Relaxed surfaces of SbIrS3 (Pnma)

Miller indices refer to the conventional cell with roughly a = 8.8 Å, b = 3.7 Å, c = 12.9 Å. A slab's termination, or an adsorbate's site, needn't be the most stable one. Unless it was free, the lattice is the bulk crystal's, which may come from another functional.

A (001) slab (4 Ir, 12 S and 4 Sb atoms), relaxed in r2SCAN:
20
Lattice="3.6825 0 0 0 8.7775 0 0 0 25.8004" pbc="T T F"
S 2.762 6.084 7.16
Sb 0.921 4.458 7.822
S 0.921 8.769 8.501
Ir 2.762 7.36 9.172
S 2.762 2.858 9.764
S 0.921 5.938 9.843
Ir 0.921 1.43 10.403
S 2.762 0.052 11.007
Sb 2.762 4.313 12.013
S 0.921 2.629 12.438
S 0.921 7.018 13.363
Sb 2.762 8.701 13.787
S 2.762 4.44 14.793
Ir 0.921 5.819 15.398
S 0.921 1.549 15.957
S 2.762 7.246 16.036
Ir 2.762 2.971 16.628
S 0.921 4.38 17.299
Sb 0.921 0.069 17.978
S 2.762 1.695 18.64

A (101) slab (8 Ir, 24 S and 8 Sb atoms), relaxed in r2SCAN:
40
Lattice="3.6825 0 0 0 15.2416 0 0 0 31.0593" pbc="T T F"
Sb 0.921 14.059 7.39
S 2.762 0.382 8.057
Sb 0.921 3.393 9.698
S 0.921 5.979 9.695
S 0.921 13.42 9.737
Ir 2.762 14.89 10.374
S 0.921 0.975 11.087
Ir 2.762 6.181 11.236
S 2.762 3.844 11.339
S 2.762 8.555 11.288
S 0.921 11.183 12.537
S 2.762 14.267 12.628
S 0.921 6.501 12.715
Ir 0.921 8.854 12.818
Ir 0.921 0.352 13.407
S 2.762 1.674 14.183
Sb 2.762 11.76 14.182
S 2.762 9.182 14.339
Sb 0.921 4.373 14.4
S 2.762 5.687 15.549
S 0.921 14.609 15.51
Sb 2.762 0.682 16.659
S 0.921 11.114 16.72
S 0.921 3.381 16.876
Sb 0.921 8.536 16.877
Ir 2.762 4.703 17.652
Ir 2.762 11.442 18.241
S 2.762 13.796 18.345
S 0.921 6.029 18.431
S 2.762 9.114 18.523
S 0.921 1.21 19.72
S 0.921 11.741 19.771
Ir 0.921 14.116 19.824
S 2.762 4.08 19.973
Ir 0.921 5.406 20.685
S 2.762 6.876 21.323
Sb 2.762 1.662 21.361
S 2.762 14.318 21.364
S 0.921 4.673 23.003
Sb 2.762 6.237 23.67
